Relaxed structures from a DFT study of these cases:
- tetrakis(dimethylamido)hafnium adsorbed on a full inhibitor layer of (dimethylamino)trimethylsilane (bound by SiMe3(NMe2) + H* → SiC3H9* + C2H7N; 2.7 per nm²) on amorphous MoO3 with 4.1 OH per nm² (a model of molybdenum's native oxide)
- the reaction Hf(NMe2)4 → Hf(NMe2)3* + NMe2* (Hf(NMe2)4 = tetrakis(dimethylamido)hafnium) at a full inhibitor layer of (dimethylamino)trimethylsilane (bound by SiMe3(NMe2) + H* → SiC3H9* + C2H7N; 2.7 per nm²) on amorphous MoO3 with 4.1 OH per nm² (a model of molybdenum's native oxide)
- the reaction O-H* + Hf(NMe2)4 → O-Hf(NMe2)3* + HNMe2 (Hf(NMe2)4 = tetrakis(dimethylamido)hafnium) at a full inhibitor layer of (dimethylamino)trimethylsilane (bound by SiMe3(NMe2) + H* → SiC3H9* + C2H7N; 2.7 per nm²) on amorphous MoO3 with 4.1 OH per nm² (a model of molybdenum's native oxide)
- the reaction O-[C3H9Si]* + Hf(NMe2)4 → O-Hf(NMe2)3* + [C3H9Si]NMe2 (Hf(NMe2)4 = tetrakis(dimethylamido)hafnium) at a full inhibitor layer of (dimethylamino)trimethylsilane (bound by SiMe3(NMe2) + H* → SiC3H9* + C2H7N; 2.7 per nm²) on amorphous MoO3 with 4.1 OH per nm² (a model of molybdenum's native oxide)
- tetrakis(dimethylamido)hafnium adsorbed on a full inhibitor layer of (dimethylamino)trimethylsilane (bound by SiMe3(NMe2) + H* → SiC3H9* + C2H7N; 2.7 per nm²), less one molecule per cell, on amorphous MoO3 with 4.1 OH per nm² (a model of molybdenum's native oxide)
- the reaction O-H* + Hf(NMe2)4 → O-Hf(NMe2)3* + HNMe2 (Hf(NMe2)4 = tetrakis(dimethylamido)hafnium) at a full inhibitor layer of (dimethylamino)trimethylsilane (bound by SiMe3(NMe2) + H* → SiC3H9* + C2H7N; 2.7 per nm²), less one molecule per cell, on amorphous MoO3 with 4.1 OH per nm² (a model of molybdenum's native oxide)
- the reaction Hf(NMe2)4 → Hf(NMe2)3* + NMe2* (Hf(NMe2)4 = tetrakis(dimethylamido)hafnium) at a full inhibitor layer of (dimethylamino)trimethylsilane (bound by SiMe3(NMe2) + H* → SiC3H9* + C2H7N; 2.7 per nm²), less one molecule per cell, on amorphous MoO3 with 4.1 OH per nm² (a model of molybdenum's native oxide)
- the reaction O-[C3H9Si]* + Hf(NMe2)4 → O-Hf(NMe2)3* + [C3H9Si]NMe2 (Hf(NMe2)4 = tetrakis(dimethylamido)hafnium) at a full inhibitor layer of (dimethylamino)trimethylsilane (bound by SiMe3(NMe2) + H* → SiC3H9* + C2H7N; 2.7 per nm²), less one molecule per cell, on amorphous MoO3 with 4.1 OH per nm² (a model of molybdenum's native oxide)

They can include metastable forms and reference structures, such as a clean host or a free molecule. Learned potentials proposed many of the starting structures, and made any amorphous part.

A slab (C9H30Mo24O75Si3), relaxed in r2SCAN+rVV10 with the first 43 atoms held:
141
Lattice="13 0 0 -6.5 11.2583 0 0 0 27.5" pbc="T T F"
O -2.151 4.494 6
O -0.95 9.185 7.229
O 8.567 1.091 7.396
Mo -2.117 4.834 7.626
O -1.539 6.527 7.747
O 6.435 5.624 7.984
O 9.152 5.327 8.115
O -0.499 4.087 8.322
O 10.257 3.019 8.43
O 5.813 8.746 8.506
O 2.169 2.164 8.592
O 3.189 4.625 8.637
Mo -1.074 8.255 8.609
O 0.763 7.199 8.722
Mo 8.963 1.84 8.828
O 2.924 8.847 8.979
O 7.749 3.328 9.081
Mo 7.602 5.463 9.164
O -2.623 8.65 9.317
O 4.824 2.537 9.488
Mo 2.947 3.269 9.6
O 0.022 9.267 9.84
O 9.829 0.616 9.915
O -0.38 1.605 9.937
O 7.693 7.056 9.885
Mo 1.635 8.255 9.87
Mo -0.291 3.282 9.985
O -5.095 9.765 10.029
O 7.378 1.193 10.089
Mo 6.277 8.704 10.109
O -2.503 11.09 10.23
Mo 6.331 2.698 10.397
O 1.331 3.843 10.587
O 6.424 4.612 10.554
O -1.199 6.78 10.633
O 5.244 7.024 10.683
O 5.21 9.742 10.907
Mo -3.538 9.984 10.949
O 9.081 5.018 10.977
O -1.529 3.874 11.064
O 2.178 7.141 11.236
O 3.85 4.557 11.278
O 2.118 9.838 11.312
O 3.027 2.057 11.469
Mo 8.999 0.258 11.621
O 9.036 2.466 11.736
Mo 4.923 5.745 11.879
O 5.963 2.434 12.049
O -2.674 8.619 11.994
Mo -1.477 7.266 12.249
Mo 9.675 4.042 12.291
O 7.23 8.24 12.314
O -4.092 10.889 12.349
O 10.32 0.228 12.635
O 0.174 7.759 12.774
O 7.517 0.5 12.857
O 0.82 1.986 13.025
O -2.101 5.777 12.953
Mo 2.714 1.687 13.146
O 6.103 5.049 13.065
O 3.925 6.655 13.086
Mo 1.984 7.021 13.2
O 11.132 3.169 13.48
O 4.546 0.758 13.62
O 8.673 4.457 13.667
O 1.442 5.527 13.751
O 3.256 3.078 13.915
Mo 6.267 1.181 13.993
Mo 7.094 8.364 14.045
Mo -0.553 2.236 14.268
O 5.696 9.333 14.446
O -1.873 8.075 14.507
O 2.158 8.096 14.526
O 6.572 2.866 14.609
H -1.603 5.334 14.597
O 6.948 6.718 14.766
O -4.463 9.057 14.795
O 2.111 0.701 14.908
O 11.868 0.713 14.904
Mo 6.662 4.776 14.933
H 2.805 9.507 14.915
H -2.291 10.709 15.004
O 3.264 10.358 15.161
O 6.548 0.259 15.368
O 0.093 3.111 15.55
O -1.618 5.331 15.575
O 5.226 4.886 15.762
O -2.544 10.355 15.877
H 0.844 6.289 15.976
Mo -2.65 8.275 16.029
O 10.018 2.995 16.158
O 7.897 4.677 16.246
O -3.652 6.861 16.199
Mo 4.803 10.333 16.155
Mo 9.875 4.668 16.441
Mo -4.464 10.989 16.415
H 1.146 9.594 16.573
O 6.778 10.582 16.564
O 4.689 8.811 16.855
C 0.943 6.253 17.058
O -1.338 8.011 17.244
H 2.011 6.202 17.293
H 0.473 5.327 17.394
H 6.54 7.506 17.413
O -3.962 9.261 17.418
O 10.798 0.162 17.508
O 2.31 0.843 17.637
H 8.36 1.606 17.556
C 1.144 9.305 17.624
Si 0.214 7.726 17.9
H 2.183 9.179 17.941
O -2.798 4.877 18.084
H -1.078 2.81 18.188
H 7.574 6.325 18.221
H 0.705 10.129 18.19
C 7.077 7.289 18.335
C 8.664 1.736 18.595
H 8.637 2.804 18.821
Si -4.709 8.613 18.804
Si 10.366 1.034 18.887
C -1.256 2.255 19.11
H 6.325 7.19 19.125
H 6.651 10.453 19.126
H 7.932 1.235 19.231
H -0.332 1.734 19.373
H -2.871 7.062 19.375
C 0.035 7.379 19.717
C -5.529 10.023 19.7
H -1.485 2.976 19.898
H -0.608 6.518 19.906
C -3.368 7.899 19.865
H -4.822 10.822 19.929
H 1.031 7.138 20.102
H -2.621 8.649 20.127
H 3.056 10.286 20.086
H -0.344 8.229 20.284
C 3.792 11.067 20.288
H 4.754 10.594 20.486
H 7.066 9.648 20.644
H -3.808 7.523 20.794
H 9.979 0.324 21.201
